Relaxed structures from a DFT study of interstitial H in amorphous InGaZnO4 (cooled at 3 K/ps)

They can include metastable forms and reference structures, such as a clean host or a free molecule. Learned potentials proposed many of the starting structures, and made any amorphous part.

A periodic cell (Ga24HIn24O96Zn24, charge -1), relaxed in HSE06:
169
Lattice="12.8775 0 0 0 12.8775 0 0 0 12.8775" pbc="T T T"
O 5.325 4.395 0.34
O 5.396 1.468 0.454
O 10.696 10.782 0.511
O 10.03 1.163 0.634
O 8.438 8.904 0.629
O 11.126 7.22 0.674
O 1.258 10.176 0.743
Zn 11.776 0.609 0.891
Zn 9.169 12.23 0.931
In 3.315 4.782 1.012
O 5.907 8.512 1.115
Zn 10.321 8.93 1.149
In 3.434 11.175 1.081
O 9.722 4.505 1.241
Ga 7.644 7.266 1.222
O 0.656 1.348 1.419
Zn 12.431 10.77 1.375
O 5.562 11.579 1.445
In 2.188 8.231 1.46
Ga 6.076 0.456 1.806
In 8.843 2.537 1.761
O 1.462 4.261 1.839
O 3.504 6.663 1.8
In 7.047 10.168 1.78
Ga 10.489 6.018 1.901
O 7.832 0.672 2.205
Zn 6.093 4.647 2.176
O 6.642 6.426 2.529
O 9.192 7.238 2.528
O 8.73 11.084 2.513
Ga 0.955 2.711 2.638
O 0.686 7.53 2.607
O 3.564 9.387 2.589
O 11.878 12.341 2.63
O 2.605 12.003 2.735
O 7.185 3.286 2.792
O 11.584 9.491 2.779
Zn 0.599 5.632 2.929
In 4.996 7.748 2.868
Zn 0.907 12.78 2.935
O 4.25 4.194 3.022
O 11.562 5.43 3.239
O 5.21 1.017 3.33
Ga 4.2 2.468 3.576
O 2.397 2.074 3.685
O 9.849 2.604 3.707
In 10.476 10.973 3.673
Ga 12.841 8.647 3.813
O 6.729 9.018 3.766
O 12.48 2.713 3.885
Zn 8.101 12.677 3.896
Zn 11.184 1.143 4.111
Ga 10.883 4.103 4.327
In 8.509 7.918 4.309
In 2.966 10.71 4.262
Zn 3.454 5.323 4.518
O 1.586 5.607 4.595
O 1.127 9.853 4.629
O 6.551 11.732 4.608
In 7.886 3.27 4.683
O 4.689 6.882 4.746
O 9.855 12.635 4.717
O 0.844 0.109 4.864
O 9.219 4.818 4.975
O 9.516 9.6 4.99
Ga 6.193 10.076 5.22
Ga 2.335 1.14 5.333
In 5.63 0.482 5.452
O 7.63 1.387 5.535
O 4.373 2.212 5.474
O 12.484 7.896 5.471
O 4.372 9.853 5.538
O 3.509 12.54 5.526
O 6.301 4.448 5.659
Ga 6.04 6.26 5.917
Ga 0.961 6.689 5.863
Zn 12.838 2.69 5.952
O 11.782 4.27 5.963
O 7.747 7.066 6.008
O 11.428 1.255 6.202
O 11.872 10.666 6.27
Zn 3.912 8.115 6.352
O 3.618 4.818 6.465
Ga 0.556 9.429 6.454
Ga 4.914 3.579 6.57
Ga 10.091 10.262 6.619
In 12.731 12.571 6.62
In 9.399 0.861 6.68
Zn 8.803 5.35 6.718
O 2.021 8.036 6.65
O 1.524 1.971 6.766
O 6.883 9.852 6.921
O 1.48 11.04 7.227
O 5.305 7.152 7.311
O 0.631 5.833 7.481
O 9.465 11.799 7.482
In 3.426 11.852 7.494
O 5.65 12.7 7.487
Ga 11.811 5.079 7.596
Zn 7.808 8.3 7.698
O 9.672 9.005 7.847
O 9.206 2.481 7.934
O 10.246 5.98 7.9
Zn 2.494 5.053 7.967
O 5.491 2.897 8.134
Ga 6.209 11.019 8.179
O 7.649 5.062 8.255
O 0.068 8.889 8.342
O 0.171 0.194 8.697
O 4.475 10.565 8.706
O 3.245 0.54 8.811
Zn 1.709 1.7 8.822
Zn 1.231 7.374 8.754
O 11.914 3.797 8.918
In 0.545 10.947 9.113
In 5.25 1.091 9.238
Ga 10.153 3.234 9.243
Ga 6.8 3.759 9.172
O 3.019 6.565 9.214
O 2.309 3.672 9.315
Ga 9.298 11.395 9.333
Ga 9.068 6.13 9.387
In 5.095 7.02 9.374
In 11.038 8.834 9.409
O 7.426 11.489 9.412
O 7.737 7.441 9.459
O 11.441 10.967 9.534
H 5.318 8.702 9.654
O 9.846 0.046 10.182
O 6.98 2.212 10.238
O 5.394 4.856 10.151
O 9.197 4.52 10.263
O 0.575 6.254 10.305
In 11.832 0.758 10.35
Ga 3.721 3.914 10.522
O 10.256 7.218 10.522
O 1.901 10.466 10.512
Zn 3.832 10.885 10.547
In 0.459 4.107 10.599
O 9.462 9.963 10.596
O 0.71 2.001 10.802
O 5.097 12.462 10.845
O 10.518 2.386 10.876
O 4.352 2.264 10.965
Zn 2.555 6.579 11.174
In 8.266 8.415 11.31
O 12.306 9.058 11.345
Zn 6.794 11.442 11.284
In 8.682 1.244 11.423
O 6.529 9.566 11.509
Zn 11.117 10.819 11.54
O 4.567 7.091 11.67
In 12.078 6.893 11.754
O 2.682 4.68 11.862
Ga 1.171 9.487 11.872
O 11.947 4.778 12.018
Zn 5.949 5.757 11.992
Ga 4.323 0.759 12.051
In 9.989 4.102 12.136
O 12.44 12.591 12.069
Zn 6.242 2.876 12.259
Ga 5.139 8.714 12.298
O 3.778 9.931 12.323
Zn 1.215 0.845 12.351
O 7.641 6.577 12.382
O 1.616 7.758 12.391
O 7.863 12.499 12.402
O 8.159 2.924 12.608
O 2.862 12.819 12.677

A periodic cell (Ga24HIn24O96Zn24, charge -1), relaxed in r2SCAN:
169
Lattice="12.8775 0 0 0 12.8775 0 0 0 12.8775" pbc="T T T"
O 5.323 4.457 0.323
H 3.762 7.938 0.374
O 5.462 1.518 0.454
O 10.714 10.77 0.489
O 10.017 1.122 0.617
O 8.443 8.939 0.573
O 11.129 7.221 0.656
O 1.27 10.129 0.732
Zn 11.77 0.581 0.907
In 3.316 4.747 1.029
Zn 9.223 12.168 0.953
O 5.971 8.543 1.125
Zn 10.312 8.924 1.147
In 3.404 11.205 1.11
Ga 7.632 7.303 1.219
O 9.757 4.489 1.266
In 2.288 8.155 1.414
Zn 12.447 10.758 1.363
O 0.617 1.348 1.462
O 5.544 11.626 1.513
Ga 6.069 0.509 1.85
In 8.852 2.525 1.76
In 7.074 10.237 1.761
O 1.451 4.238 1.862
Ga 10.501 6.032 1.898
O 7.84 0.671 2.226
Zn 6.115 4.683 2.151
O 3.453 6.484 2.227
O 9.2 7.278 2.489
O 6.657 6.465 2.591
O 0.775 7.499 2.603
O 8.783 11.072 2.555
O 11.852 12.3 2.638
Ga 0.923 2.701 2.686
O 7.189 3.302 2.749
O 3.576 9.423 2.667
O 11.595 9.456 2.756
O 2.556 12.038 2.764
In 5.036 7.846 2.925
O 4.299 4.135 2.976
Zn 0.632 5.615 2.97
Zn 0.848 12.752 2.985
O 11.597 5.463 3.237
O 5.201 1.05 3.388
O 2.352 2.076 3.746
Ga 4.154 2.478 3.653
O 9.834 2.62 3.743
Ga -0.001 8.624 3.767
O 6.696 9.07 3.791
In 10.527 10.915 3.768
O 12.444 2.733 3.942
Zn 8.129 12.636 3.877
Zn 3.445 5.59 4.068
Zn 11.177 1.164 4.171
Ga 10.893 4.134 4.313
In 8.406 7.808 4.295
In 2.956 10.735 4.288
In 7.89 3.343 4.647
O 1.084 9.891 4.613
O 6.566 11.792 4.634
O 1.654 5.477 4.663
O 9.867 12.646 4.74
O 0.708 0.176 4.913
O 9.233 4.943 4.877
O 4.628 6.984 4.851
O 9.441 9.528 4.986
Ga 6.208 10.137 5.249
Ga 2.248 1.157 5.398
O 12.524 7.846 5.427
In 5.607 0.529 5.493
O 3.44 12.584 5.542
O 7.607 1.468 5.583
O 4.311 2.276 5.553
O 6.321 4.464 5.595
O 4.373 9.99 5.661
Ga 1.033 6.674 5.843
O 11.716 4.282 5.992
O 7.627 7.022 6.023
Zn 12.784 2.717 6.056
Ga 5.834 6.212 6.076
O 11.764 10.629 6.198
O 11.341 1.303 6.343
Zn 3.912 8.246 6.448
Ga 0.505 9.418 6.419
Ga 5.046 3.565 6.629
Zn 8.819 5.468 6.633
O 2.028 8.065 6.638
Ga 9.973 10.192 6.626
In 9.314 0.834 6.673
In 12.615 12.537 6.667
O 1.491 2.03 6.834
O 4.122 5.091 6.899
O 6.963 9.924 6.917
O 1.431 11.012 7.211
O 5.45 7.492 7.422
O 0.694 5.8 7.452
In 3.442 11.754 7.481
O 9.431 11.779 7.491
O 5.594 12.628 7.484
Ga 11.832 5.136 7.603
Zn 7.652 8.246 7.667
O 10.243 6.006 7.906
O 9.549 8.932 7.855
O 5.832 2.663 7.992
Zn 2.569 5.102 8.011
O 9.055 2.451 8.117
O 7.671 4.987 8.164
Ga 6.222 11 8.21
O -0.001 8.853 8.286
O 0.162 0.155 8.724
Zn 1.224 7.402 8.72
O 4.507 10.435 8.738
O 3.237 0.465 8.824
Zn 1.72 1.663 8.85
Ga 7.412 3.274 8.817
O 11.955 3.766 8.859
In 0.512 10.89 9.119
O 3.032 6.697 9.185
In 5.26 1.06 9.261
Ga 10.258 3.212 9.287
O 2.334 3.679 9.312
Ga 8.964 6.079 9.348
In 5.215 6.724 9.293
Ga 9.278 11.381 9.347
In 10.968 8.762 9.38
O 7.41 11.551 9.444
O 7.517 7.339 9.456
O 11.383 10.911 9.484
O 7.073 2.066 10.241
O 9.169 4.453 10.214
O 5.317 4.801 10.204
O 0.51 6.235 10.189
O 9.875 12.86 10.263
In 11.86 0.726 10.403
O 10.107 7.178 10.512
O 1.895 10.371 10.489
Zn 3.822 10.936 10.515
Ga 3.715 3.912 10.562
In 0.489 4.113 10.588
O 9.401 9.925 10.577
O 0.748 1.997 10.803
O 10.558 2.363 10.906
O 5.119 12.472 10.863
O 4.381 2.26 10.976
Zn 2.591 6.652 11.115
O 4.72 7.211 11.297
In 8.206 8.369 11.299
O 12.242 9.05 11.298
Zn 6.768 11.358 11.319
O 6.413 9.477 11.352
In 8.68 1.166 11.495
Zn 11.043 10.773 11.507
In 12.121 6.885 11.752
O 2.655 4.751 11.871
Zn 5.95 5.757 11.916
Ga 1.111 9.449 11.867
O 11.929 4.772 11.981
Ga 4.364 0.762 12.092
In 9.954 4.123 12.134
O 12.496 12.571 12.113
Zn 6.25 2.924 12.16
O 1.449 7.659 12.332
Ga 5.032 8.736 12.35
O 3.861 10.152 12.278
Zn 1.227 0.884 12.396
O 7.638 6.532 12.411
O 7.864 12.374 12.46
O 8.159 2.925 12.604
O 2.873 0.027 12.752

A periodic cell (Ga24HIn24O96Zn24, charge -1), relaxed in HSE06:
169
Lattice="12.8775 0 0 0 12.8775 0 0 0 12.8775" pbc="T T T"
O 5.316 4.462 0.329
H 3.752 7.921 0.365
O 5.459 1.505 0.461
O 10.706 10.76 0.481
O 10.019 1.129 0.629
O 8.435 8.934 0.583
O 11.113 7.199 0.653
O 1.267 10.124 0.724
Zn 11.774 0.596 0.919
Zn 9.217 12.178 0.935
In 3.316 4.76 1.044
O 5.959 8.564 1.121
Zn 10.311 8.91 1.136
In 3.405 11.208 1.107
O 9.751 4.477 1.242
Ga 7.617 7.311 1.216
Zn 12.442 10.756 1.348
In 2.285 8.162 1.406
O 0.624 1.366 1.479
O 5.542 11.625 1.527
In 7.066 10.238 1.747
In 8.848 2.523 1.755
Ga 6.062 0.506 1.859
O 1.462 4.247 1.883
Ga 10.477 6.017 1.896
O 7.829 0.684 2.23
Zn 6.106 4.681 2.161
O 3.449 6.49 2.228
O 9.176 7.255 2.505
O 8.762 11.081 2.537
O 6.623 6.477 2.559
O 0.778 7.524 2.603
O 11.866 12.29 2.624
Ga 0.933 2.715 2.7
O 3.57 9.418 2.659
O 7.213 3.324 2.754
O 11.592 9.461 2.761
O 2.554 12.015 2.761
In 5.027 7.853 2.91
O 4.291 4.128 2.983
Zn 0.62 5.64 2.97
Zn 0.858 12.77 2.99
O 11.582 5.442 3.222
O 5.205 1.058 3.397
Ga 4.152 2.477 3.668
O 9.844 2.611 3.724
In 10.509 10.93 3.717
O 2.356 2.071 3.762
Ga 0.005 8.644 3.772
O 6.702 9.083 3.784
O 12.452 2.728 3.948
Zn 8.123 12.639 3.873
Zn 3.442 5.598 4.072
Zn 11.173 1.163 4.176
Ga 10.9 4.12 4.317
In 8.42 7.872 4.293
In 2.957 10.725 4.28
In 7.898 3.331 4.646
O 1.093 9.897 4.625
O 1.647 5.511 4.658
O 6.571 11.803 4.659
O 9.868 12.632 4.729
O 4.649 6.985 4.837
O 0.708 0.17 4.921
O 9.245 4.888 4.909
O 9.472 9.559 4.978
Ga 6.199 10.143 5.242
Ga 2.246 1.141 5.402
O 12.533 7.863 5.426
In 5.611 0.535 5.5
O 7.621 1.473 5.592
O 4.335 2.275 5.557
O 6.34 4.47 5.613
O 4.373 9.973 5.623
O 3.441 12.579 5.554
Ga 1.031 6.688 5.85
O 11.733 4.279 5.99
Ga 5.859 6.221 6.049
O 7.646 7.037 5.996
Zn 12.782 2.701 6.05
O 11.796 10.64 6.246
O 11.341 1.281 6.335
Zn 3.92 8.235 6.43
Ga 0.519 9.423 6.429
Ga 5.053 3.575 6.63
Zn 8.829 5.483 6.636
O 2.032 8.071 6.637
Ga 10.007 10.213 6.622
In 9.323 0.824 6.662
In 12.633 12.542 6.68
O 1.482 1.998 6.84
O 4.092 5.074 6.868
O 6.931 9.917 6.918
O 1.441 11.019 7.237
O 5.45 7.456 7.418
O 0.689 5.807 7.452
In 3.429 11.789 7.498
O 9.44 11.787 7.492
O 5.588 12.646 7.487
Ga 11.833 5.134 7.596
Zn 7.669 8.254 7.662
O 9.563 8.944 7.832
O 10.255 6.012 7.907
O 5.833 2.67 7.992
Zn 2.573 5.098 8.021
O 9.078 2.423 8.119
O 7.712 4.959 8.178
Ga 6.21 11.016 8.199
O -0.001 8.846 8.293
O 0.14 0.133 8.742
Zn 1.212 7.388 8.729
O 4.494 10.468 8.73
O 3.245 0.49 8.832
Ga 7.433 3.242 8.791
Zn 1.71 1.663 8.867
O 11.954 3.77 8.854
In 0.492 10.87 9.119
O 3.025 6.695 9.192
In 5.261 1.076 9.262
Ga 10.266 3.208 9.285
O 2.331 3.689 9.338
In 5.196 6.728 9.292
Ga 9.279 11.374 9.342
Ga 8.976 6.065 9.352
O 7.532 7.33 9.444
In 10.958 8.748 9.366
O 7.414 11.546 9.424
O 11.372 10.88 9.482
O 7.093 2.043 10.212
O 9.21 4.451 10.226
O 5.295 4.826 10.207
O 0.506 6.223 10.207
O 9.893 12.808 10.32
In 11.866 0.708 10.427
O 10.117 7.177 10.502
O 1.866 10.38 10.499
Zn 3.797 10.948 10.515
Ga 3.714 3.919 10.582
In 0.477 4.11 10.577
O 9.38 9.899 10.554
O 0.74 2.002 10.799
O 10.556 2.335 10.888
O 5.112 12.484 10.85
O 4.405 2.274 10.986
Zn 2.586 6.647 11.128
O 4.72 7.24 11.283
In 8.188 8.36 11.29
O 12.227 9.032 11.3
Zn 6.765 11.37 11.293
O 6.422 9.486 11.359
In 8.672 1.155 11.479
Zn 10.996 10.738 11.496
In 12.103 6.873 11.748
O 2.674 4.757 11.897
Zn 5.922 5.773 11.921
Ga 1.089 9.441 11.867
O 11.93 4.759 11.972
Ga 4.372 0.766 12.087
In 9.976 4.08 12.132
O 12.509 12.595 12.139
Zn 6.248 2.923 12.196
O 1.438 7.662 12.333
Ga 5.034 8.753 12.343
O 3.871 10.168 12.281
Zn 1.233 0.892 12.41
O 7.611 6.559 12.405
O 7.854 12.382 12.451
O 8.165 2.902 12.59
O 2.886 0.038 12.756

A periodic cell (Ga24HIn24O96Zn24, charge -1), relaxed in r2SCAN:
169
Lattice="12.8775 0 0 0 12.8775 0 0 0 12.8775" pbc="T T T"
O 5.424 1.579 0.347
O 5.304 4.517 0.411
O 10.75 10.675 0.471
O 9.961 1.101 0.624
O 8.4 9.006 0.612
O 1.337 10.086 0.619
O 11.183 7.246 0.663
Zn 9.255 12.09 0.877
Zn 11.72 0.607 0.957
In 3.27 4.785 1.019
O 5.823 8.566 0.986
In 3.335 11.153 1.02
Ga 7.694 7.33 1.212
Zn 10.318 8.906 1.204
O 9.7 4.519 1.256
Zn 12.51 10.693 1.329
O 5.464 11.631 1.334
O 0.585 1.338 1.523
In 2.153 8.192 1.503
Ga 5.995 0.53 1.737
In 8.779 2.535 1.738
In 6.982 10.251 1.746
O 3.53 6.67 1.839
O 1.41 4.272 1.89
Ga 10.53 6.027 1.862
O 7.744 0.688 2.188
Zn 6.065 4.722 2.21
O 9.251 7.322 2.477
O 8.739 11.085 2.511
O 6.699 6.519 2.557
O 3.562 9.419 2.588
O 11.851 12.239 2.577
Ga 0.897 2.724 2.7
O 0.68 7.51 2.687
O 2.469 11.969 2.702
O 7.134 3.322 2.78
O 11.608 9.476 2.812
In 5.002 7.793 2.86
Zn 0.597 5.622 3.027
Zn 0.795 12.747 3.026
O 4.225 4.239 3.06
O 5.103 1.021 3.272
O 11.545 5.452 3.257
Ga 4.158 2.51 3.61
O 2.352 2.082 3.712
O 9.781 2.65 3.732
O 6.66 9.073 3.731
In 10.506 10.968 3.736
Zn 8.103 12.656 3.824
O 12.408 2.717 3.949
Ga 12.831 8.637 3.886
Zn 11.11 1.208 4.241
In 2.939 10.709 4.241
Ga 10.819 4.155 4.348
In 8.433 7.887 4.264
Zn 3.499 5.361 4.563
O 6.527 11.748 4.55
In 7.841 3.326 4.676
O 1.623 5.61 4.664
O 1.136 9.825 4.734
O 9.82 12.68 4.728
O 4.676 6.995 4.831
O 0.661 0.148 4.959
O 9.171 4.902 5.007
O 9.4 9.607 4.992
Ga 6.174 10.111 5.227
Ga 2.222 1.125 5.324
In 5.582 0.484 5.408
O 4.409 2.239 5.484
O 12.498 7.86 5.526
O 3.421 12.555 5.466
O 7.56 1.445 5.582
O 6.244 4.521 5.558
O 4.337 9.952 5.656
Ga 1.025 6.718 5.932
Zn 12.775 2.704 6.018
O 11.714 4.282 5.987
Ga 5.983 6.304 6.016
O 7.696 7.121 6.022
O 11.752 10.678 6.161
O 11.313 1.307 6.384
O 3.696 4.855 6.504
Zn 3.929 8.175 6.482
Ga 0.468 9.47 6.549
Ga 4.991 3.585 6.595
Ga 9.989 10.263 6.618
O 1.564 2.132 6.703
In 9.263 0.922 6.752
Zn 8.691 5.405 6.764
O 2.066 8.007 6.827
In 12.588 12.527 6.78
O 6.88 9.857 6.92
O 1.368 11.056 7.343
In 3.42 11.687 7.387
O 5.568 12.569 7.425
O 0.671 5.773 7.511
O 5.359 7.266 7.484
O 9.444 11.833 7.516
Ga 11.799 5.117 7.596
Zn 7.811 8.311 7.683
Zn 2.427 4.798 7.915
O 10.2 6.005 7.888
O 9.621 9.062 7.921
O 8.913 2.641 8.048
O 5.596 2.84 8.123
O 7.287 5.091 8.097
O 12.79 8.786 8.214
Ga 6.14 10.94 8.215
O 0.212 0.372 8.749
Zn 1.744 1.641 8.652
O 3.236 0.4 8.751
Zn 1.12 7.412 8.773
O 4.416 10.405 8.762
O 11.852 3.804 8.896
Ga 7.149 3.495 9.098
In 5.257 1.037 9.178
Ga 10.134 3.252 9.256
O 2.037 3.456 9.285
In 5.723 6.252 9.281
O 3.706 5.471 9.414
In 11.145 9.02 9.419
O 7.341 11.532 9.419
Ga 9.193 11.463 9.361
Ga 9.256 6.293 9.47
O 7.72 7.404 9.47
In 0.967 11.243 9.518
H 3.149 8.843 9.572
O 11.771 11.096 9.638
O 2.417 8.38 10.014
O 9.834 0.115 10.108
O 9.093 4.59 10.145
O 7.051 1.903 10.162
O 0.743 6.172 10.267
In 11.817 0.781 10.437
Ga 3.522 3.881 10.415
Zn 3.557 11.2 10.44
O 6.131 4.508 10.509
In 0.388 4.071 10.647
O 10.322 7.371 10.556
O 9.558 10.069 10.573
O 4.301 2.282 10.828
O 10.432 2.443 10.899
O 5.023 12.466 10.853
Zn 2.756 6.518 11.035
O 0.527 2.047 11.122
O 4.853 7.1 11.289
In 8.33 8.522 11.323
O 12.595 9.031 11.265
O 6.48 9.548 11.261
Zn 6.689 11.457 11.298
In 8.648 1.194 11.48
Zn 11.388 10.837 11.568
Ga 1.577 9.247 11.682
In 12.285 6.945 11.79
O 2.625 4.608 11.888
O 11.81 4.89 11.926
Ga 4.289 0.851 12.019
Zn 6.191 3.055 12.044
In 9.845 4.206 12.105
Zn 6.122 5.775 12.084
Ga 5.11 8.728 12.12
O 3.6 9.873 12.099
O 12.43 12.568 12.17
O 7.831 6.607 12.405
O 7.887 12.361 12.413
Zn 1.179 0.894 12.508
O 1.686 7.52 12.465
O 8.104 2.955 12.579
O 2.846 12.842 12.645

A periodic cell (Ga24HIn24O96Zn24, charge -1), relaxed in HSE06:
169
Lattice="12.8775 0 0 0 12.8775 0 0 0 12.8775" pbc="T T T"
O 5.426 1.568 0.344
O 5.297 4.519 0.415
O 10.75 10.664 0.463
O 9.965 1.099 0.634
O 8.391 9.007 0.619
O 1.345 10.074 0.622
O 11.17 7.23 0.658
Zn 9.247 12.091 0.853
Zn 11.725 0.591 0.955
In 3.272 4.792 1.033
O 5.81 8.583 0.986
In 3.333 11.152 1.021
O 9.697 4.513 1.232
Ga 7.684 7.337 1.212
Zn 10.314 8.894 1.19
Zn 12.509 10.67 1.327
O 5.46 11.629 1.348
O 0.588 1.345 1.526
In 2.153 8.184 1.516
Ga 5.99 0.529 1.74
In 8.781 2.529 1.73
In 6.972 10.249 1.734
O 1.425 4.274 1.916
Ga 10.512 6.017 1.859
O 3.526 6.667 1.851
O 7.733 0.702 2.191
Zn 6.058 4.717 2.216
O 6.671 6.526 2.528
O 9.23 7.305 2.49
O 8.718 11.092 2.491
O 3.556 9.408 2.587
O 11.875 12.211 2.552
Ga 0.903 2.724 2.704
O 0.676 7.527 2.693
O 2.467 11.941 2.705
O 7.165 3.343 2.778
O 11.596 9.469 2.821
In 4.998 7.795 2.854
Zn 0.589 5.635 3.041
Zn 0.804 12.755 3.025
O 4.223 4.224 3.068
O 11.532 5.436 3.244
O 5.108 1.026 3.276
Ga 4.152 2.501 3.624
O 2.352 2.067 3.722
O 9.79 2.65 3.714
O 6.669 9.083 3.723
In 10.489 10.979 3.684
Zn 8.098 12.66 3.821
O 12.415 2.712 3.948
Ga 12.829 8.648 3.896
In 2.936 10.693 4.242
Zn 11.097 1.216 4.252
In 8.447 7.941 4.261
Ga 10.822 4.149 4.351
Zn 3.497 5.364 4.57
O 6.53 11.758 4.572
In 7.848 3.315 4.668
O 1.627 5.648 4.669
O 1.138 9.826 4.743
O 9.829 12.664 4.706
O 4.692 6.991 4.821
O 0.653 0.142 4.96
O 9.18 4.852 5.037
O 9.425 9.633 4.982
Ga 6.166 10.116 5.216
Ga 2.213 1.104 5.325
In 5.588 0.488 5.413
O 4.435 2.238 5.486
O 12.504 7.872 5.533
O 3.418 12.548 5.478
O 7.577 1.446 5.581
O 6.265 4.523 5.573
O 4.34 9.934 5.62
Ga 1.028 6.736 5.948
Zn 12.771 2.695 6.005
O 11.734 4.289 5.98
Ga 6.004 6.311 5.995
O 7.713 7.128 5.995
O 11.771 10.689 6.2
O 11.303 1.296 6.378
O 3.691 4.832 6.503
Zn 3.94 8.17 6.478
Ga 5.004 3.589 6.593
Ga 0.471 9.48 6.56
Ga 10.005 10.293 6.611
O 1.551 2.103 6.701
In 9.263 0.927 6.758
Zn 8.695 5.409 6.769
O 2.074 8.015 6.835
In 12.591 12.536 6.781
O 6.86 9.854 6.911
O 1.372 11.071 7.35
In 3.406 11.722 7.406
O 5.565 12.592 7.428
O 0.672 5.784 7.519
O 5.367 7.235 7.476
O 9.446 11.851 7.518
Ga 11.803 5.12 7.588
Zn 7.824 8.322 7.673
Zn 2.436 4.804 7.928
O 10.205 6 7.894
O 9.628 9.085 7.901
O 8.927 2.621 8.057
O 5.599 2.847 8.125
O 7.306 5.086 8.116
O 12.788 8.783 8.218
Ga 6.135 10.958 8.195
O 3.239 0.431 8.747
Zn 1.725 1.643 8.654
O 4.412 10.431 8.741
O 0.188 0.366 8.755
Zn 1.11 7.416 8.791
O 11.847 3.812 8.89
Ga 7.143 3.494 9.107
In 5.245 1.056 9.177
Ga 10.135 3.259 9.253
O 2.022 3.462 9.297
In 5.731 6.234 9.273
O 3.719 5.453 9.428
In 11.136 9.014 9.403
O 7.348 11.513 9.4
Ga 9.198 11.457 9.362
Ga 9.259 6.29 9.474
O 7.731 7.405 9.463
In 0.949 11.236 9.512
H 3.126 8.847 9.586
O 11.765 11.069 9.634
O 2.407 8.382 10.033
O 9.847 0.085 10.146
O 7.051 1.896 10.15
O 9.119 4.593 10.157
O 0.742 6.167 10.287
In 11.816 0.783 10.447
Ga 3.497 3.877 10.432
Zn 3.554 11.195 10.44
O 6.159 4.517 10.515
O 10.338 7.371 10.538
In 0.367 4.071 10.635
O 9.547 10.047 10.56
O 4.301 2.292 10.834
O 5.015 12.478 10.837
O 10.428 2.43 10.883
O 0.513 2.057 11.124
Zn 2.757 6.514 11.051
O 4.858 7.114 11.278
In 8.311 8.525 11.318
O 12.6 9.016 11.273
O 6.48 9.557 11.276
Zn 6.684 11.469 11.272
In 8.64 1.189 11.466
Zn 11.387 10.826 11.56
Ga 1.571 9.23 11.702
In 12.263 6.939 11.781
O 2.639 4.613 11.911
O 11.806 4.886 11.915
Ga 4.293 0.852 12.014
Zn 6.193 3.061 12.06
In 9.863 4.172 12.1
Zn 6.107 5.784 12.084
Ga 5.107 8.734 12.119
O 3.602 9.881 12.102
O 12.432 12.57 12.16
O 7.807 6.642 12.399
O 7.879 12.37 12.396
Zn 1.18 0.896 12.507
O 1.698 7.517 12.485
O 8.116 2.936 12.57
O 2.855 12.85 12.656
